Relaxed structures from a DFT study of Si at the coincidence interface of Ru(0001) with Al-terminated α-Al2O3(0001)

They can include metastable forms and reference structures, such as a clean host or a free molecule. Learned potentials proposed many of the starting structures, and made any amorphous part.

A slab (Al32O48Ru83Si), relaxed in r2SCAN with the first 28 atoms held:
164
Lattice="8.113 4.684 0 -8.113 4.684 0 0 0 35.43" pbc="T T F"
O 1.324 0.843 13.208
O 0.068 3.117 13.208
O 2.665 3.068 13.208
O -2.732 3.185 13.208
O 5.381 3.185 13.208
O -1.392 5.41 13.208
O 6.721 5.41 13.208
O -3.989 5.459 13.208
O 1.324 5.527 13.208
O 4.124 5.459 13.208
O 0.068 7.801 13.208
O 2.665 7.752 13.208
Al -1.352 2.343 13.822
Al -5.409 4.685 13.822
Al 2.704 4.685 13.822
Al -1.352 7.027 13.822
Ru 0.008 1.559 16.278
Ru 2.703 1.57 16.278
Ru -4.049 3.901 16.278
Ru -1.353 3.912 16.278
Ru 1.346 3.899 16.278
Ru 4.064 3.901 16.278
Ru 6.76 3.912 16.278
Ru -2.711 6.241 16.278
Ru 0.008 6.243 16.278
Ru 5.402 6.241 16.278
Ru 2.703 6.254 16.278
Ru 1.346 8.583 16.278
Al 0 0.001 6.502
Al -4.056 2.343 6.502
Al 4.057 2.343 6.502
Al 0 4.685 6.502
O 2.595 1.543 6.693
O 0.039 1.667 6.693
O 1.423 3.818 6.693
O -1.462 3.885 6.692
O 6.651 3.885 6.693
O -4.018 4.009 6.692
O 4.095 4.009 6.693
O -2.633 6.16 6.693
O 2.595 6.228 6.693
O 5.48 6.16 6.693
O 0.039 6.351 6.693
O 1.423 8.502 6.693
Al -1.352 2.343 7.596
Al -5.409 4.685 7.596
Al 2.704 4.685 7.596
Al -1.352 7.027 7.596
Al 1.352 2.343 7.854
Al -2.704 4.685 7.854
Al 5.409 4.685 7.854
Al 1.352 7.027 7.854
O -1.35 0.883 8.861
O -2.617 3.071 8.861
O -0.089 3.074 8.861
O -5.407 3.225 8.861
O 2.706 3.225 8.861
O -6.673 5.413 8.861
O -4.145 5.416 8.861
O 1.44 5.413 8.861
O 3.968 5.416 8.861
O -1.35 5.567 8.861
O -2.617 7.755 8.861
O -0.089 7.758 8.861
Al 0 0.001 9.743
Al -4.056 2.343 9.743
Al 4.057 2.343 9.743
Al 0 4.685 9.743
Al -1.352 2.343 10.196
Al -5.409 4.685 10.196
Al 2.704 4.685 10.196
Al -1.352 7.027 10.196
O 0.01 1.455 11.06
O 2.792 1.625 11.06
O -4.046 3.797 11.06
O 4.067 3.797 11.06
O 1.254 3.949 11.06
O -1.264 3.967 11.06
O 6.849 3.967 11.06
O 0.01 6.139 11.06
O -2.802 6.291 11.06
O 2.792 6.309 11.06
O 5.311 6.291 11.06
O 1.254 8.633 11.06
Al 1.352 2.343 12.045
Al -2.704 4.685 12.045
Al 5.409 4.685 12.045
Al 1.352 7.027 12.045
Al 0 0.001 12.317
Al -4.056 2.343 12.317
Al 4.057 2.343 12.317
Al 0 4.685 12.317
Ru -4.058 2.342 18.332
Ru -1.355 2.342 18.306
Ru 1.35 2.345 18.33
Ru 4.054 2.342 18.332
Ru -5.411 4.684 18.307
Ru -2.707 4.685 18.335
Ru 0.001 4.683 18.327
Ru 2.7 4.683 18.302
Ru 5.407 4.685 18.335
Ru 8.111 4.684 18.332
Ru -1.355 7.026 18.307
Ru 1.35 7.026 18.335
Ru -0.007 1.561 20.459
Ru 2.699 1.561 20.459
Ru -4.062 3.901 20.459
Ru -1.357 3.9 20.459
Ru 1.345 3.901 20.478
Ru 4.05 3.9 20.459
Ru 6.755 3.902 20.459
Ru -2.712 6.245 20.462
Ru -0.005 6.244 20.459
Ru 2.697 6.244 20.459
Ru 5.404 6.244 20.462
Ru 1.346 8.584 20.462
Ru -1.361 2.339 22.609
Ru 1.344 2.339 22.601
Ru 4.049 2.339 22.613
Ru -5.416 4.68 22.596
Ru -2.715 4.682 22.601
Ru -0.008 4.683 22.601
Ru 2.696 4.682 22.597
Ru 5.403 4.682 22.6
Ru 8.103 4.68 22.6
Ru -1.361 7.026 22.596
Ru 1.344 7.025 22.614
Ru 4.049 7.026 22.599
Ru -0.017 1.554 24.732
Ru -4.067 3.9 24.739
Ru -1.369 3.897 24.732
Ru 1.343 3.901 24.744
Ru 4.052 3.898 24.732
Ru 6.75 3.901 24.739
Ru -5.415 6.239 24.732
Ru -0.012 6.248 24.732
Ru 2.695 6.248 24.732
Ru -2.715 6.242 24.751
Ru 5.398 6.242 24.751
Ru 1.342 8.584 24.751
Ru 1.343 2.343 26.837
Ru -0.007 4.68 26.837
Ru 2.692 4.68 26.835
Ru -1.361 2.34 26.878
Ru 4.044 2.34 26.879
Ru -5.416 4.684 26.884
Ru -2.714 4.678 26.886
Ru 5.399 4.678 26.887
Ru 8.1 4.684 26.885
Ru -1.358 7.025 26.884
Ru 1.342 7.021 26.879
Ru 4.044 7.026 26.887
Ru -0.007 1.55 28.933
Ru 2.687 1.553 28.932
Ru -4.067 3.901 28.925
Ru -1.369 3.908 28.933
Si 1.341 3.9 28.906
Ru 4.051 3.908 28.933
Ru 6.751 3.901 28.925
Ru -2.721 6.245 28.929
Ru -0.019 6.24 28.932
Ru 2.702 6.243 28.933
Ru 5.401 6.244 28.929
Ru 1.341 8.578 28.929
